Relaxed structures: In0.5625Al0.4375As0.3125Sb0.6875/In0.5625Al0.4375Sb on In0.5625Al0.4375As0.3125Sb0.6875(001)

Each layer is strained to the substrate's lattice, and an alloy is one quasirandom cell.

Bulk In0.5625Al0.4375As0.3125Sb0.6875, strained in its (001) plane (7 Al, 5 As, 9 In and 11 Sb atoms), relaxed in r2SCAN+rVV10:
32
Lattice="8.8006 0 0 0 8.8006 0 0 0 12.4139" pbc="T T T"
Al 0.153 4.484 0.777
In 0.046 8.741 0.829
Al 4.244 4.376 0.866
Al 4.358 0.027 0.953
Sb 6.623 4.403 2.12
As 6.522 0.017 2.215
As 2.278 0.103 2.339
As 2.168 4.302 2.257
Al 2.131 2.215 3.719
In 2.228 6.584 3.668
In 6.554 6.67 3.739
In 6.67 2.151 3.803
As 0.135 2.186 5.212
Sb 0.019 6.622 5.322
Sb 4.285 2.27 5.35
Sb 4.364 6.519 5.437
In 0.084 0.124 6.878
In 0.063 4.283 6.853
In 4.339 0.004 7.016
Al 4.348 4.383 6.984
Sb 6.553 4.392 8.446
Sb 2.253 4.407 8.637
Sb 6.655 8.797 8.559
Sb 2.157 8.781 8.742
Al 2.221 2.21 10.152
In 6.563 2.233 10.184
Al 2.106 6.575 10.25
In 6.688 6.552 10.251
Sb 0.092 2.294 11.7
As 0.123 6.508 11.747
Sb 4.293 2.18 11.796
Sb 4.293 6.618 11.82

Bulk In0.5625Al0.4375Sb, strained in its (001) plane (7 Al, 9 In and 16 Sb atoms), relaxed in r2SCAN+rVV10:
32
Lattice="8.8006 0 0 0 8.8006 0 0 0 13.0105" pbc="T T T"
Al 4.433 4.431 0.858
In 8.771 4.43 0.862
In 4.432 8.769 0.856
In 8.767 8.763 0.861
Sb 2.285 4.498 2.419
Sb 6.517 4.403 2.518
Sb 2.2 8.707 2.538
Sb 6.598 0.001 2.635
In 2.211 2.243 4.088
Al 6.588 2.242 4.089
Al 2.212 6.557 4.087
Al 6.589 6.561 4.088
Sb 4.401 6.514 5.615
Sb 8.799 6.503 5.597
Sb 4.495 2.284 5.713
Sb 8.706 2.292 5.693
Al 4.429 4.431 7.273
Al 8.771 4.43 7.272
In 4.431 8.769 7.27
In 8.765 8.769 7.27
Sb 2.202 4.405 8.744
Sb 6.599 4.497 8.844
Sb 2.207 0.004 8.924
Sb 6.587 8.709 9.024
In 2.224 2.259 10.548
In 6.581 2.252 10.546
Al 6.582 6.55 10.548
In 2.221 6.549 10.551
Sb 8.707 6.586 12.118
Sb 0.002 2.206 12.219
Sb 4.496 6.502 12.2
Sb 4.403 2.295 12.301

A superlattice of the two layers (22 Al, 9 As, 26 In and 39 Sb atoms), relaxed in r2SCAN:
96
Lattice="8.8006 0 0 0 8.8006 0 0 0 38.1365" pbc="T T T"
Al 0.116 4.381 0.737
In 0.001 0.01 0.786
Al 4.27 4.362 0.754
Al 4.382 0.039 0.867
Sb 6.602 4.389 2.104
As 6.5 0.027 2.207
As 2.281 0.124 2.245
As 2.184 4.268 2.158
In 2.223 6.58 3.574
Al 2.146 2.209 3.672
In 6.548 6.668 3.712
In 6.642 2.151 3.802
As 0.14 2.186 5.175
Sb 0.033 6.619 5.274
Sb 4.266 2.268 5.351
Sb 4.339 6.516 5.394
In 0.071 4.285 6.827
In 0.094 0.12 6.85
Al 4.339 4.392 6.97
In 4.333 8.792 7.006
Sb 6.553 4.394 8.431
Sb 6.66 8.794 8.546
Sb 2.251 4.41 8.636
Sb 2.153 8.778 8.742
Al 2.218 2.211 10.154
In 6.561 2.233 10.183
Al 2.104 6.575 10.26
In 6.687 6.551 10.253
Sb 0.095 2.3 11.714
Sb 4.286 2.185 11.81
As 0.123 6.507 11.762
Sb 4.29 6.618 11.84
Al 0.16 4.488 13.22
Al 4.238 4.376 13.312
In 0.053 8.743 13.264
Al 4.351 0.033 13.392
As 6.523 0.027 14.642
Sb 6.626 4.399 14.56
As 2.166 4.312 14.73
As 2.278 0.1 14.806
Al 2.122 2.213 16.201
In 2.239 6.591 16.178
In 6.549 6.68 16.161
In 6.693 2.148 16.251
As 0.124 2.169 17.711
Sb 4.311 2.275 17.798
Sb 8.784 6.638 17.794
Sb 4.411 6.531 17.931
In 0.005 4.294 19.32
In 0.035 0.112 19.411
In 4.389 0.04 19.5
Al 4.411 4.364 19.451
Sb 2.257 4.449 21.001
Sb 6.559 4.353 21.038
Sb 6.635 0.047 21.18
Sb 2.183 8.755 21.192
Al 6.62 6.557 22.598
Al 6.601 2.247 22.692
Al 2.192 6.541 22.652
In 2.209 2.264 22.754
Sb 4.42 6.507 24.153
Sb 8.791 6.499 24.183
Sb 4.517 2.29 24.334
Sb 8.694 2.296 24.33
Al 8.768 4.442 25.888
Al 4.438 4.451 25.87
In 4.439 8.748 25.863
In 8.763 8.757 25.885
Sb 2.208 4.416 27.356
Sb 2.215 0 27.541
Sb 6.597 4.506 27.46
Sb 6.586 8.705 27.647
In 2.223 2.265 29.179
In 6.584 2.261 29.171
In 2.219 6.55 29.185
Al 6.584 6.545 29.174
Sb 4.504 6.493 30.828
Sb 8.7 6.566 30.76
Sb 8.796 2.223 30.874
Sb 4.411 2.304 30.94
Al 4.438 4.44 32.523
In 4.454 8.761 32.489
In 8.738 8.752 32.504
In 8.76 4.439 32.57
Sb 2.306 4.517 34.107
Sb 2.201 8.678 34.13
Sb 6.488 4.423 34.239
Sb 6.588 8.78 34.319
In 2.232 2.194 35.679
Al 6.555 2.226 35.774
Al 2.245 6.6 35.768
Al 6.548 6.574 35.854
Sb 8.742 2.282 37.278
Sb 0.036 6.515 37.279
Sb 4.444 2.171 37.394
Sb 4.352 6.627 37.437
